Relaxed point defects in SiB3 (Imma)

Each is one defect in a periodic cell, named by the atoms that it adds and removes. Nearby atoms may have rearranged, and its site needn't be the most stable one. Unless it was free, the lattice is the bulk crystal's, which may come from another functional.

One B vacancy (B95Si32, charge -3), loosely relaxed in r2SCAN:
127
Lattice="8.3643 0 6.2055 -8.3643 0 6.2055 0 -12.5546 0" pbc="T T T"
Si -0.023 -10.649 0.042
Si 0.001 -8.248 0.011
B -0.025 -11.632 1.714
B 0.001 -7.212 1.707
B 0.006 -5.406 1.683
B -0.024 -0.872 1.676
B -1.476 -12.541 2.102
B 1.41 -12.51 2.092
B -1.457 -6.297 2.146
B 1.467 -6.3 2.139
Si -1.909 -3.134 2.694
Si 1.927 -3.116 2.7
B -0.968 -11.183 3.107
Si 3.813 -10.704 3.058
Si -3.907 -10.642 3.079
B -0.918 -7.691 3.118
B 0.922 -7.705 3.108
B -0.922 -4.866 3.089
B 0.935 -4.861 3.09
Si -4.191 -4.319 3.127
Si 4.188 -4.328 3.122
Si -4.116 -1.943 3.111
Si 4.122 -1.936 3.114
B -0.954 -1.408 3.086
B 0.956 -1.344 3.084
Si -1.841 -9.436 3.506
Si 2.063 -9.333 3.477
B 1.413 -12.552 4.113
B -1.455 -6.261 4.069
B 1.472 -6.263 4.068
B -1.474 -0.019 4.087
B -0.016 -11.683 4.514
B 0.008 -7.154 4.527
B 0.008 -5.346 4.498
B -0.021 -0.938 4.488
B -4.164 -11.694 4.771
B 4.146 -11.695 4.771
B -4.182 -7.157 4.784
B 4.213 -7.131 4.791
B -4.178 -5.345 4.823
B 4.194 -5.334 4.829
B -4.175 -0.944 4.811
B 4.158 -0.939 4.816
B -2.717 -6.263 5.242
B 2.736 -6.255 5.244
B -5.641 -0.025 5.208
B 5.624 -0.023 5.211
B -5.636 -6.257 5.251
B 5.659 -6.24 5.263
B -2.721 -0.033 5.259
B 2.69 -0.028 5.26
Si -6.125 -9.415 5.795
Si -2.239 -9.421 5.813
Si 2.263 -9.407 5.782
Si 6.118 -9.409 5.772
B -5.114 -11.151 6.154
B -3.261 -11.149 6.191
B 3.252 -11.142 6.193
B 5.104 -11.144 6.156
Si -0.018 -10.648 6.188
Si 0.021 -8.249 6.23
B -5.101 -7.698 6.199
B -3.253 -7.697 6.189
B 3.272 -7.684 6.193
B 5.119 -7.684 6.199
B -5.102 -4.869 6.235
B -3.246 -4.873 6.23
B 3.258 -4.863 6.234
B 5.115 -4.858 6.24
Si 0.005 -4.324 6.199
Si -0.019 -1.932 6.173
Si 8.341 -1.927 6.197
B -5.123 -1.423 6.201
B -3.259 -1.422 6.226
B 3.243 -1.416 6.23
B 5.106 -1.417 6.207
Si -6.117 -3.145 6.611
Si -2.246 -3.147 6.611
Si 2.243 -3.14 6.607
Si 6.12 -3.14 6.603
B -5.677 -12.54 7.138
B 5.642 -12.542 7.135
B -2.738 -12.538 7.179
B 2.724 -12.529 7.184
B -5.632 -6.306 7.179
B -2.711 -6.306 7.174
B 2.731 -6.297 7.181
B 5.648 -6.295 7.185
B -4.214 -11.632 7.575
B 4.202 -11.617 7.585
B -4.168 -7.228 7.619
B 4.186 -7.22 7.615
B -4.17 -5.419 7.634
B 4.187 -5.408 7.639
B -4.207 -0.875 7.611
B 4.189 -0.87 7.617
B -0.001 -11.608 7.917
B 0.013 -7.211 7.928
B 0.01 -5.408 7.892
B -0.007 -0.861 7.884
B -1.472 -12.52 8.345
B 1.459 -12.523 8.345
B -1.451 -6.299 8.353
B 1.471 -6.295 8.355
Si -1.938 -3.133 8.916
Si 1.939 -3.132 8.92
B -0.944 -11.107 9.317
B 0.929 -11.118 9.317
Si -4.108 -8.251 9.33
Si 4.104 -8.278 9.302
B -0.9 -7.686 9.346
B 0.923 -7.68 9.346
B -0.92 -4.857 9.292
B 0.936 -4.856 9.294
B -0.935 -1.403 9.287
B 0.921 -1.407 9.287
Si -1.953 -9.36 9.657
Si 1.934 -9.384 9.683
B -1.452 -6.244 10.282
B 1.471 -6.244 10.281
B -1.472 -0.004 10.255
B 1.457 -0.009 10.257
B -0.002 -11.667 10.715
B 0.01 -7.127 10.743
B 0.01 -5.33 10.703
B -0.007 -0.92 10.692
Si 0.008 -4.315 12.394

One B vacancy (B95Si32, charge +2, atomic moments summing to 0.6 μB), loosely relaxed in r2SCAN:
127
Lattice="8.3643 0 6.2055 -8.3643 0 6.2055 0 -12.5546 0" pbc="T T T"
Si -0.007 -8.219 0.026
B 0.002 -0.878 1.641
B 0 -11.646 1.663
B -0.001 -7.218 1.721
B 0.001 -5.413 1.679
B -1.448 -12.539 2.123
B 1.448 -12.539 2.129
B -1.466 -6.301 2.135
B 1.466 -6.304 2.137
Si -1.956 -3.16 2.667
Si 1.956 -3.164 2.661
B -0.916 -1.46 3.021
B 0.919 -1.463 3.02
B -0.902 -11.134 3.059
B 0.895 -11.136 3.063
Si -4.14 -10.597 3.096
Si 4.145 -10.596 3.096
B -0.929 -7.688 3.129
B 0.924 -7.688 3.132
B -0.93 -4.858 3.07
B 0.93 -4.858 3.073
Si -4.188 -4.339 3.121
Si 4.192 -4.338 3.12
Si -4.174 -1.95 3.117
Si 4.163 -1.949 3.117
Si -1.879 -9.433 3.512
Si 1.872 -9.436 3.518
B -1.47 -6.238 4.058
B 1.466 -6.241 4.06
B -1.382 -0.078 4.054
B 1.387 -0.086 4.056
B 0.001 -1.155 4.44
B -0.004 -7.099 4.505
B -0.002 -5.316 4.481
B -4.12 -11.672 4.789
B 4.121 -11.672 4.79
B 4.171 -7.151 4.783
B -4.176 -7.149 4.783
B -4.18 -5.345 4.816
B 4.176 -5.345 4.815
B -4.114 -0.924 4.807
B 4.113 -0.925 4.807
B -5.641 -6.261 5.245
B 5.638 -6.262 5.243
B -2.715 -6.25 5.237
B 2.712 -6.249 5.24
B -5.603 -0.014 5.22
B 5.602 -0.015 5.22
B -2.631 -12.55 5.301
B 2.632 -12.551 5.301
Si -6.102 -9.423 5.81
Si -2.236 -9.425 5.831
Si 2.236 -9.424 5.832
Si 6.102 -9.425 5.811
B -5.084 -11.138 6.188
B -3.236 -11.134 6.219
B 3.236 -11.136 6.219
B 5.084 -11.138 6.19
Si -0.013 -8.047 6.229
B -5.107 -7.696 6.188
B -3.245 -7.678 6.184
B 3.243 -7.678 6.186
B 5.104 -7.695 6.187
B -5.104 -4.871 6.219
B -3.254 -4.862 6.222
B 3.254 -4.863 6.225
B 5.103 -4.871 6.218
Si 0.004 -4.348 6.2
Si -0.007 -1.988 6.203
B -5.078 -1.41 6.21
B -3.221 -1.413 6.236
B 3.22 -1.416 6.235
B 5.074 -1.41 6.21
Si 0.008 -10.337 6.444
Si -6.095 -3.136 6.564
Si -2.249 -3.149 6.624
Si 2.246 -3.148 6.621
Si 6.097 -3.137 6.556
B -5.618 -12.53 7.172
B -2.707 -12.536 7.185
B 2.705 -12.535 7.183
B 5.616 -12.534 7.17
B -5.642 -6.302 7.171
B -2.715 -6.296 7.173
B 2.714 -6.294 7.175
B 5.641 -6.303 7.168
B -4.173 -11.619 7.609
B 4.171 -11.621 7.609
B -4.178 -7.216 7.593
B 4.178 -7.217 7.593
B -4.18 -5.41 7.626
B 4.181 -5.41 7.627
B -4.17 -0.873 7.629
B 4.166 -0.874 7.628
B -0.001 -11.685 7.907
B 0.001 -5.391 7.909
B -0.003 -0.887 7.879
B -0.001 -7.174 7.97
B -1.468 -12.544 8.348
B 1.465 -12.547 8.347
B -1.469 -6.284 8.361
B 1.468 -6.287 8.363
Si -1.937 -3.137 8.92
Si 1.934 -3.139 8.92
B -0.939 -11.127 9.298
B 0.938 -11.127 9.295
Si -4.177 -8.217 9.292
Si 4.169 -8.218 9.291
B -0.935 -7.684 9.342
B 0.932 -7.685 9.343
B -0.931 -4.856 9.311
B 0.929 -4.856 9.313
B -0.932 -1.418 9.289
B 0.927 -1.418 9.287
Si -1.937 -9.413 9.707
Si 1.936 -9.415 9.707
B -1.467 -6.253 10.286
B 1.464 -6.256 10.288
B -1.481 -0.017 10.258
B 1.479 -0.022 10.258
B 0.001 -11.674 10.702
B -0.004 -7.147 10.743
B -0.002 -5.345 10.708
B -0.003 -0.916 10.682
Si 0.007 -10.593 12.396
Si 0.005 -4.335 12.394
Si 0 -1.952 12.367

One B vacancy (B95Si32, charge -2, atomic moments summing to 0.6 μB), loosely relaxed in r2SCAN:
127
Lattice="8.3643 0 6.2055 -8.3643 0 6.2055 0 -12.5546 0" pbc="T T T"
Si -0.01 -8.23 0.012
Si 0.024 -10.62 0.077
B -0.001 -7.212 1.708
B 0.006 -5.408 1.684
B -0.014 -0.866 1.692
B -0.035 -11.611 1.796
B -1.457 -6.297 2.149
B 1.467 -6.304 2.138
B -1.505 -0.002 2.133
B 1.441 -0.015 2.151
Si -1.921 -3.145 2.697
Si 1.926 -3.144 2.698
B -1.07 -11.177 3.11
Si 3.834 -10.694 3.057
Si -4.014 -10.634 3.078
B -0.92 -7.696 3.118
B 0.921 -7.71 3.105
B -0.921 -4.871 3.091
B 0.937 -4.873 3.089
Si -4.183 -4.325 3.127
Si 4.195 -4.332 3.124
Si -4.148 -1.946 3.11
Si 4.141 -1.945 3.112
B -0.959 -1.427 3.088
B 0.914 -1.419 3.083
Si -1.915 -9.412 3.515
Si 2.096 -9.312 3.466
B 1.442 -0.045 4.043
B -1.453 -6.263 4.07
B 1.475 -6.268 4.067
B -1.505 -0.037 4.06
B -0.033 -11.657 4.433
B 0.01 -7.158 4.524
B 0.011 -5.35 4.497
B -0.009 -0.924 4.476
B -4.173 -11.698 4.777
B 4.151 -11.695 4.765
B -4.18 -7.153 4.792
B 4.223 -7.128 4.794
B -4.175 -5.344 4.825
B 4.202 -5.333 4.83
B -4.182 -0.948 4.812
B 4.158 -0.941 4.808
B -2.713 -6.261 5.245
B 2.74 -6.255 5.24
B -5.646 -0.03 5.216
B 2.689 -0.026 5.242
B 5.625 -0.023 5.212
B -5.633 -6.255 5.254
B 5.667 -6.238 5.265
B -2.725 -0.041 5.263
Si -6.112 -9.416 5.8
Si -2.25 -9.422 5.81
Si 2.277 -9.406 5.763
Si 6.12 -9.414 5.776
B -5.118 -11.158 6.166
B -3.263 -11.15 6.192
B 3.247 -11.146 6.181
B 5.103 -11.143 6.156
Si 0.024 -10.625 6.156
Si 0.015 -8.236 6.225
B -5.098 -7.696 6.205
B -3.249 -7.692 6.197
B 3.276 -7.679 6.192
B 5.125 -7.682 6.2
B -5.1 -4.869 6.235
B -3.243 -4.869 6.229
B 3.262 -4.862 6.231
B 5.121 -4.857 6.241
Si 0.009 -4.322 6.194
Si -0.011 -1.918 6.175
Si 8.347 -1.919 6.197
B -5.127 -1.426 6.205
B -3.266 -1.426 6.227
B 3.239 -1.417 6.221
B 5.1 -1.42 6.202
Si -6.119 -3.149 6.61
Si -2.244 -3.143 6.61
Si 2.245 -3.14 6.608
Si 6.121 -3.136 6.613
B 5.64 -12.547 7.129
B -5.677 -12.545 7.151
B -2.737 -12.541 7.176
B 2.718 -12.532 7.175
B -5.631 -6.304 7.181
B -2.706 -6.301 7.175
B 2.733 -6.293 7.178
B 5.652 -6.292 7.187
B -4.209 -11.637 7.58
B 4.192 -11.621 7.577
B -4.163 -7.22 7.622
B 4.189 -7.214 7.611
B -4.168 -5.415 7.634
B 4.189 -5.404 7.638
B -4.207 -0.879 7.615
B 4.183 -0.873 7.613
B -0.002 -11.606 7.902
B 0.018 -7.208 7.927
B 0.014 -5.401 7.892
B -0.006 -0.855 7.885
B -1.471 -12.516 8.343
B 1.459 -12.521 8.345
B -1.445 -6.296 8.352
B 1.477 -6.29 8.352
Si -1.93 -3.13 8.911
Si 1.938 -3.127 8.913
B -0.941 -11.101 9.316
B 0.924 -11.115 9.317
Si 4.136 -8.255 9.304
Si -4.101 -8.236 9.333
B -0.893 -7.687 9.343
B 0.937 -7.676 9.342
B -0.916 -4.856 9.294
B 0.943 -4.853 9.295
B -0.934 -1.399 9.287
B 0.921 -1.402 9.286
Si -1.948 -9.359 9.664
Si 1.94 -9.393 9.703
B -1.444 -6.244 10.283
B 1.478 -6.241 10.281
B -1.471 0 10.257
B 1.457 -0.009 10.258
B -0.002 -11.668 10.73
B 0.019 -7.126 10.739
B 0.016 -5.328 10.703
B -0.007 -0.917 10.692
Si 0.006 -4.315 12.397

One interstitial Si atom (B96Si33, charge +2), loosely relaxed in r2SCAN:
129
Lattice="8.3643 0 6.2055 -8.3643 0 6.2055 0 -12.5546 0" pbc="T T T"
Si 0.023 -10.611 0.045
Si 0 -8.202 0.019
B 0.004 -11.632 1.719
B 0.004 -7.191 1.708
B 0.003 -5.393 1.683
B 0.003 -0.877 1.681
B -1.461 -12.541 2.134
B 1.462 -12.54 2.144
B -1.463 -6.283 2.134
B 1.466 -6.282 2.137
Si -1.935 -3.134 2.703
Si 1.937 -3.134 2.708
B -0.927 -11.151 3.114
B 0.92 -11.149 3.123
Si 4.117 -10.55 3.123
Si 4.13 -8.179 3.104
B -0.932 -7.678 3.104
B 0.924 -7.672 3.108
B -0.931 -4.856 3.086
B 0.929 -4.855 3.089
Si -4.176 -4.339 3.121
Si 4.179 -4.336 3.118
Si -4.188 -1.968 3.11
Si 4.176 -1.944 3.125
B -0.926 -1.419 3.085
B 0.928 -1.416 3.088
Si -1.951 -9.419 3.345
Si 1.884 -9.41 3.508
B -1.467 -6.251 4.063
B 1.464 -6.246 4.065
B -1.462 -0.019 4.055
B 1.463 -0.026 4.068
B -0.001 -11.695 4.527
B 0 -7.138 4.51
B -0.003 -5.335 4.49
B -0.002 -0.936 4.492
B -4.228 -11.723 4.727
B 4.185 -11.694 4.78
B -4.188 -7.146 4.788
B 4.174 -7.137 4.798
B -4.183 -5.342 4.816
B 4.18 -5.335 4.818
B -4.187 -0.961 4.808
B 4.186 -0.936 4.815
B -5.649 -6.253 5.242
B -2.72 -6.256 5.24
B 5.644 -6.252 5.242
B 2.713 -6.245 5.246
B -5.655 -0.058 5.238
B -2.737 -0.029 5.192
B 2.72 -0.025 5.236
B 5.644 -0.02 5.254
Si -2.256 -9.378 5.688
Si -6.124 -9.4 5.801
Si 2.295 -9.41 5.801
Si 6.13 -9.42 5.963
B -5.154 -11.149 6.148
B -3.328 -11.13 6.064
B 5.108 -11.15 6.196
B 3.26 -11.15 6.182
Si 0.076 -10.551 6.182
Si 0.035 -8.182 6.203
B -5.115 -7.687 6.194
B -3.264 -7.686 6.188
B 3.255 -7.674 6.202
B 5.11 -7.677 6.201
B -5.108 -4.862 6.222
B -3.254 -4.862 6.221
B 3.251 -4.855 6.221
B 5.11 -4.855 6.219
Si 0.009 -4.336 6.19
Si -0.005 -1.944 6.182
B -5.088 -1.424 6.24
B -3.237 -1.417 6.214
B 3.252 -1.417 6.216
B 5.107 -1.417 6.224
Si -6.109 -3.141 6.617
Si -2.238 -3.142 6.603
Si 2.243 -3.132 6.596
Si 6.116 -3.136 6.604
B -2.744 -12.506 7.12
B -5.659 -12.539 7.164
B 2.716 -12.54 7.16
B 5.64 -12.542 7.175
B -5.646 -6.291 7.17
B -2.718 -6.3 7.17
B 2.715 -6.281 7.173
B 5.644 -6.284 7.171
B -4.218 -11.582 7.569
B 4.174 -11.632 7.588
B -4.184 -7.208 7.596
B 4.178 -7.191 7.601
B -4.179 -5.404 7.625
B 4.18 -5.393 7.625
B 4.174 -0.877 7.627
B -4.17 -0.843 7.641
Si -2.09 -10.531 7.757
B 0.031 -11.581 7.944
B -0.001 -7.209 7.918
B -0.004 -5.406 7.889
B -0.018 -0.843 7.872
B 1.474 -12.54 8.345
B -1.467 -6.299 8.342
B 1.461 -6.294 8.345
B -1.442 -12.505 8.396
Si -1.947 -3.141 8.91
Si 1.922 -3.143 8.899
Si 4.167 -10.611 9.262
Si 4.17 -8.203 9.29
B -0.923 -7.688 9.324
B 0.929 -7.686 9.321
B -0.93 -4.864 9.29
B 0.923 -4.861 9.293
B -0.948 -1.417 9.301
B 0.902 -1.424 9.269
B 0.971 -11.148 9.362
B -0.853 -11.128 9.451
Si 1.94 -9.401 9.71
Si -1.926 -9.378 9.826
B -1.468 -6.255 10.271
B 1.462 -6.255 10.274
B 1.473 -0.058 10.272
B -1.445 -0.026 10.322
B -0.001 -7.146 10.726
B -0.004 -5.342 10.697
B 0.005 -0.961 10.705
B 0.048 -11.723 10.785
Si 0.006 -4.339 12.392
Si -0.007 -1.967 12.402

One interstitial Si atom (B96Si33, charge +4), loosely relaxed in r2SCAN:
129
Lattice="8.3643 0 6.2055 -8.3643 0 6.2055 0 -12.5546 0" pbc="T T T"
Si 0.012 -10.6 0.038
Si -0.002 -8.211 0.008
B -0.014 -11.621 1.723
B -0.018 -7.218 1.716
B -0.016 -5.407 1.684
B -0.012 -0.876 1.683
B -1.471 -12.543 2.144
B 1.451 -12.542 2.145
B -1.475 -6.302 2.144
B 1.453 -6.29 2.128
Si -1.936 -3.141 2.705
Si 1.92 -3.141 2.696
B -0.934 -11.157 3.136
B 0.917 -11.16 3.125
Si 4.076 -10.579 3.131
Si 4.042 -8.147 3.092
B -0.939 -7.694 3.132
B 0.926 -7.67 3.109
B -0.939 -4.868 3.09
B 0.916 -4.86 3.085
Si -4.163 -4.343 3.125
Si 4.165 -4.338 3.125
Si -4.18 -1.97 3.112
Si 4.157 -1.97 3.136
B -0.931 -1.427 3.09
B 0.92 -1.423 3.085
Si -1.941 -9.44 3.451
Si 1.867 -9.422 3.514
B -1.471 -6.258 4.077
B 1.462 -6.245 4.065
B -1.462 -0.033 4.066
B 1.462 -0.038 4.068
B 0.003 -11.711 4.53
B 0.007 -7.14 4.514
B -0.007 -5.337 4.492
B -0.002 -0.951 4.496
B -4.212 -11.705 4.744
B 4.175 -11.71 4.785
B -4.192 -7.143 4.795
B 4.159 -7.139 4.8
B -4.185 -5.342 4.819
B 4.175 -5.337 4.823
B -4.191 -0.953 4.809
B 4.178 -0.951 4.819
B 5.64 -6.26 5.234
B -5.654 -6.247 5.244
B -5.653 -0.032 5.247
B -2.73 -0.047 5.207
B 2.714 -0.036 5.244
B -2.723 -6.256 5.253
B 2.708 -6.243 5.253
B 5.638 -0.035 5.253
Si -6.125 -9.4 5.807
Si 2.305 -9.419 5.803
Si -2.211 -9.323 5.816
Si 6.112 -9.44 5.858
B -3.317 -11.168 6.121
B 3.257 -11.162 6.188
B 5.109 -11.156 6.181
B -5.15 -11.137 6.175
Si 0.113 -10.582 6.185
Si 0.109 -8.148 6.222
B -5.129 -7.682 6.196
B -3.283 -7.664 6.21
B 3.244 -7.673 6.207
B 5.107 -7.693 6.179
B -5.114 -4.855 6.219
B -3.262 -4.859 6.226
B 3.257 -4.862 6.232
B 5.112 -4.866 6.221
Si 0.015 -4.34 6.189
Si 0.006 -1.969 6.179
Si 8.343 -1.97 6.203
B -3.258 -1.451 6.21
B -5.104 -1.425 6.236
B 3.253 -1.424 6.227
B 5.103 -1.426 6.228
Si -2.24 -3.154 6.608
Si -6.125 -3.142 6.611
Si 2.253 -3.139 6.613
Si 6.108 -3.144 6.612
B -2.753 -0.023 7.128
B -5.671 -12.545 7.171
B 2.721 -12.54 7.168
B 5.643 -12.544 7.174
B -5.662 -6.281 7.162
B -2.727 -6.287 7.181
B 2.72 -6.288 7.187
B 5.648 -6.304 7.166
B -4.221 -11.616 7.595
B 4.186 -11.621 7.592
B -4.204 -7.189 7.597
B 4.192 -7.219 7.598
B -4.193 -5.393 7.629
B 4.192 -5.407 7.631
B -4.193 -0.881 7.649
B 4.181 -0.876 7.633
Si -2.096 -10.73 7.763
B 0.027 -11.616 7.927
B 0.012 -7.189 7.923
B 0.003 -5.393 7.891
B -0.002 -0.881 7.873
B 1.478 -12.548 8.348
B -1.465 -6.286 8.338
B 1.47 -6.283 8.359
B -1.439 -0.022 8.397
Si -1.953 -3.152 8.915
Si 1.933 -3.145 8.916
B 0.96 -11.138 9.344
Si 4.172 -10.6 9.279
Si 4.164 -8.208 9.307
B -0.912 -7.665 9.309
B 0.934 -7.681 9.326
B -0.93 -4.86 9.293
B 0.922 -4.854 9.304
B -0.934 -1.451 9.313
B 0.911 -1.425 9.281
B -0.872 -11.166 9.404
Si 1.933 -9.402 9.717
Si -1.976 -9.326 9.705
B -1.472 -6.254 10.265
B 1.46 -6.25 10.279
B -1.458 -0.045 10.317
B 1.465 -0.035 10.271
B -0.004 -7.143 10.726
B -0.01 -5.343 10.701
B 0.003 -0.953 10.712
B 0.026 -11.707 10.777
Si -0.014 -4.344 12.396

One interstitial Si atom (B96Si33, charge -2), loosely relaxed in r2SCAN:
129
Lattice="8.3643 0 6.2055 -8.3643 0 6.2055 0 -12.5546 0" pbc="T T T"
Si 0.867 -9.809 1.181
B 0.067 -0.82 1.643
B -0.088 -5.359 1.718
B 0.089 -11.568 1.753
B -0.138 -7.126 1.765
B -1.397 -12.493 2.096
B 1.365 -6.304 2.148
B 1.535 -12.511 2.153
B -1.581 -6.232 2.178
Si -1.946 -3.097 2.686
Si 1.936 -3.148 2.701
B -0.877 -1.397 3.027
Si -4.1 -10.633 3.075
Si 3.931 -8.296 3.073
B -1.018 -4.813 3.125
B 0.866 -4.845 3.099
Si -4.204 -4.348 3.118
Si 4.123 -4.348 3.115
Si -4.173 -1.966 3.095
B 0.979 -1.403 3.059
B -0.878 -11.158 3.159
B 0.967 -11.164 3.222
B 0.76 -7.655 3.178
B -1.043 -7.625 3.164
Si 1.818 -9.325 3.444
Si -1.916 -9.42 3.518
B -1.409 -0.06 4.046
B -1.553 -6.2 4.101
B 1.36 -6.231 4.083
B 1.503 -0.047 4.1
B -0.079 -5.299 4.51
B 0.037 -0.972 4.47
B 0.024 -11.739 4.566
B -0.103 -7.09 4.568
B -4.065 -11.766 4.744
B 4.232 -11.677 4.75
B 4.049 -7.138 4.742
B -4.207 -7.145 4.776
B -4.229 -5.35 4.825
B 4.096 -5.344 4.81
B -4.126 -0.993 4.803
B 4.23 -0.931 4.799
B -5.691 -6.275 5.243
B 5.541 -6.271 5.228
B 2.617 -6.229 5.241
B -2.642 -0.111 5.214
B -5.562 -0.046 5.218
B 2.772 -0.03 5.232
B 5.698 -0.019 5.231
B -2.775 -6.249 5.272
Si -2.234 -9.434 5.811
Si 2.202 -9.418 5.817
Si -5.875 -9.531 5.879
Si 5.988 -9.335 5.887
B -4.902 -11.182 6.134
B 4.924 -7.703 6.136
B -3.13 -11.229 6.155
B 3.288 -11.141 6.157
B 5.139 -11.13 6.18
Si 0.036 -10.622 6.232
Si -0.029 -8.226 6.246
B -5.123 -7.711 6.152
B -3.293 -7.703 6.195
B 3.131 -7.654 6.179
B -5.166 -4.889 6.231
B -3.312 -4.886 6.248
B 3.177 -4.856 6.215
B 5.036 -4.872 6.212
Si -0.032 -4.356 6.216
Si 8.314 -4.332 6.206
Si -0.007 -1.991 6.157
Si -8.322 -1.949 6.182
B -3.206 -1.474 6.208
B -5.07 -1.428 6.224
B 3.302 -1.422 6.203
B 5.158 -1.411 6.206
Si 7.936 -8.15 6.33
Si -2.262 -3.194 6.623
Si 6.1 -3.157 6.581
Si -6.12 -3.145 6.6
Si 2.244 -3.128 6.59
B 5.691 -12.522 7.147
B -2.635 -0.056 7.138
B 2.765 0 7.128
B -5.552 -12.514 7.169
B -5.718 -6.331 7.167
B -2.78 -6.325 7.193
B 2.633 -6.28 7.177
B 5.546 -6.299 7.161
B -4.047 -11.644 7.591
B 4.211 -11.629 7.574
B -4.253 -7.248 7.603
B 4.083 -7.214 7.583
B -4.247 -5.445 7.634
B 4.107 -5.406 7.618
B -4.121 -0.895 7.613
B 4.224 -0.875 7.608
B 0.047 -11.688 7.885
B -0.056 -5.428 7.912
B 0.041 -0.938 7.852
B -0.047 -7.231 7.956
B -1.398 -0.051 8.307
B 1.519 -0.059 8.288
B -1.52 -6.32 8.368
B 1.401 -6.305 8.371
Si -1.952 -3.162 8.891
Si 1.937 -3.2 8.871
B 0.987 -1.493 9.242
B 1.006 -11.263 9.261
B -0.841 -11.234 9.297
Si -3.879 -10.562 9.283
Si 4.112 -8.251 9.29
B -0.982 -4.876 9.304
B 0.878 -4.879 9.307
Si -4.149 -1.955 9.317
B -0.883 -1.477 9.263
B -0.965 -7.697 9.363
B 0.862 -7.686 9.372
Si 1.863 -9.449 9.654
Si -1.725 -9.475 9.842
B -1.405 -0.082 10.249
B 1.554 -0.124 10.211
B -1.533 -6.26 10.282
B 1.406 -6.268 10.297
B 0.093 -11.857 10.651
B -0.056 -5.344 10.716
B 0.066 -1.024 10.659
B -0.07 -7.123 10.792
Si 0.245 -10.12 11.416

One interstitial Si atom (B96Si33, charge +3, atomic moments summing to 0.5 μB), loosely relaxed in r2SCAN:
129
Lattice="8.3643 0 6.2055 -8.3643 0 6.2055 0 -12.5546 0" pbc="T T T"
Si 0.015 -10.595 0.039
Si -0.002 -8.207 0.012
B -0.003 -11.622 1.717
B -0.005 -7.202 1.709
B -0.004 -5.399 1.681
B -0.003 -0.872 1.679
B -1.464 -12.537 2.137
B 1.457 -12.538 2.142
B -1.467 -6.29 2.136
B 1.461 -6.285 2.132
Si -1.931 -3.135 2.7
Si 1.929 -3.135 2.701
B 0.922 -11.151 3.121
B -0.928 -11.149 3.121
Si 4.091 -10.563 3.127
Si 4.091 -8.158 3.094
B -0.934 -7.684 3.114
B 0.925 -7.67 3.107
B -0.932 -4.86 3.085
B 0.925 -4.856 3.085
Si -4.169 -4.338 3.12
Si 4.173 -4.333 3.121
Si -4.181 -1.965 3.109
Si 4.167 -1.957 3.13
B -0.928 -1.419 3.085
B 0.925 -1.416 3.084
Si -1.943 -9.427 3.405
Si 1.877 -9.412 3.511
B -1.467 -6.251 4.067
B 1.465 -6.244 4.063
B -1.46 -0.021 4.058
B 1.465 -0.029 4.066
B 0.003 -11.7 4.524
B 0.004 -7.136 4.509
B -0.003 -5.333 4.489
B -0.001 -0.94 4.491
B -4.214 -11.706 4.735
B 4.182 -11.699 4.783
B -4.189 -7.141 4.789
B 4.17 -7.135 4.798
B -4.183 -5.338 4.815
B 4.179 -5.334 4.819
B -4.187 -0.951 4.806
B 4.184 -0.94 4.816
B -2.719 -6.251 5.243
B 5.643 -6.253 5.238
B -5.65 -6.246 5.241
B 2.712 -6.242 5.247
B -5.651 -0.036 5.241
B -2.73 -0.037 5.198
B 2.718 -0.027 5.238
B 5.642 -0.023 5.253
Si -6.124 -9.396 5.802
Si 2.303 -9.41 5.798
Si -2.23 -9.345 5.76
Si 6.123 -9.428 5.899
B -3.316 -11.149 6.097
B 3.26 -11.152 6.184
B -5.148 -11.138 6.163
B 5.11 -11.148 6.189
Si 0.104 -10.564 6.179
Si 0.072 -8.159 6.213
B -5.12 -7.68 6.193
B -3.272 -7.668 6.197
B 3.252 -7.671 6.202
B 5.11 -7.683 6.189
B -5.109 -4.855 6.218
B -3.257 -4.856 6.22
B 3.255 -4.857 6.225
B 5.113 -4.858 6.219
Si 0.016 -4.334 6.187
Si 0.004 -1.957 6.177
Si 8.35 -1.965 6.198
B -5.096 -1.42 6.235
B -3.247 -1.434 6.209
B 3.254 -1.417 6.221
B 5.107 -1.418 6.225
Si -6.115 -3.137 6.61
Si -2.237 -3.145 6.604
Si 2.252 -3.133 6.61
Si 6.111 -3.137 6.606
B -2.747 -12.545 7.123
B -5.664 -12.538 7.166
B 2.721 -12.536 7.163
B 5.643 -12.539 7.173
B -5.652 -6.282 7.165
B -2.721 -6.287 7.174
B 2.719 -6.284 7.178
B 5.648 -6.292 7.167
B -4.216 -11.599 7.582
B 4.181 -11.622 7.59
B -4.191 -7.193 7.595
B 4.186 -7.203 7.598
B -4.184 -5.393 7.624
B 4.187 -5.399 7.626
B -4.181 -0.862 7.643
B 4.179 -0.872 7.628
Si -2.087 -10.664 7.756
B 0.03 -11.599 7.932
B 0.007 -7.193 7.919
B 0.002 -5.394 7.889
B -0.006 -0.863 7.87
B 1.478 -12.541 8.344
B -1.464 -6.286 8.338
B 1.468 -6.284 8.349
B -1.439 -12.545 8.394
Si -1.948 -3.143 8.909
Si 1.928 -3.14 8.897
B 0.965 -11.138 9.348
Si 4.176 -10.594 9.269
Si 4.171 -8.207 9.296
B -0.916 -7.67 9.314
B 0.933 -7.68 9.321
B -0.927 -4.857 9.291
B 0.925 -4.853 9.297
B -0.937 -1.434 9.307
B 0.911 -1.42 9.275
B -0.865 -11.148 9.421
Si 1.939 -9.398 9.709
Si -1.952 -9.347 9.752
B -1.468 -6.249 10.268
B 1.462 -6.249 10.274
B -1.451 -0.035 10.318
B 1.47 -0.038 10.269
B -0.001 -7.141 10.724
B -0.004 -5.339 10.698
B 0.006 -0.951 10.707
B 0.036 -11.707 10.778
Si -0.002 -4.337 12.393
